Relaxed point defects in ThPbI6 (P-31c)

Each is one defect in a periodic cell, named by the atoms that it adds and removes. Nearby atoms may have rearranged, and its site needn't be the most stable one. Unless it was free, the lattice is the bulk crystal's, which may come from another functional.

Tl in place of one Pb atom (I36Pb5Th6Tl, charge +1), relaxed in r2SCAN+rVV10:
48
Lattice="11.6756 6.7409 0 0 13.4818 0 0 0 13.8721" pbc="T T T"
I 6.286 11.286 1.646
I 10.438 13.285 1.638
I 6.63 15.88 1.643
I 2.518 4.384 1.723
I 6.604 6.729 1.712
I 10.431 8.891 1.692
I 2.558 9.088 1.719
I 2.475 13.453 1.693
I 10.423 18.09 1.684
Th 7.835 4.528 3.462
Pb 3.892 6.724 3.452
Tl 11.671 6.741 3.463
Th 11.664 11.171 3.466
Th 3.841 11.256 3.466
Pb 7.788 13.484 3.482
I 1.209 2.15 5.248
I 9.189 6.741 5.234
I 9.145 11.136 5.222
I 1.253 11.347 5.238
I 5.075 13.453 5.214
I 9.139 15.845 5.206
I 5.4 4.538 5.297
I 1.238 6.53 5.292
I 5.038 9.127 5.289
I 2.612 4.352 8.565
I 6.598 6.822 8.569
I 2.47 9.045 8.561
I 10.296 9.051 8.627
I 6.525 11.177 8.635
I 2.678 13.527 8.635
I 10.421 13.544 8.633
I 6.417 15.74 8.63
I 10.373 17.879 8.635
Pb 3.891 6.735 10.333
Pb 11.668 6.746 10.408
Th 0.006 8.987 10.403
Th 7.785 8.989 10.402
Th 3.898 15.725 10.405
Pb 7.788 13.49 10.472
I 1.383 2.306 12.173
I 5.158 4.429 12.175
I 1.256 6.799 12.177
I 8.983 6.785 12.182
I 5.255 8.995 12.162
I 1.303 11.138 12.175
I 9.063 11.1 12.239
I 5.08 13.561 12.245
I 9.209 15.788 12.241
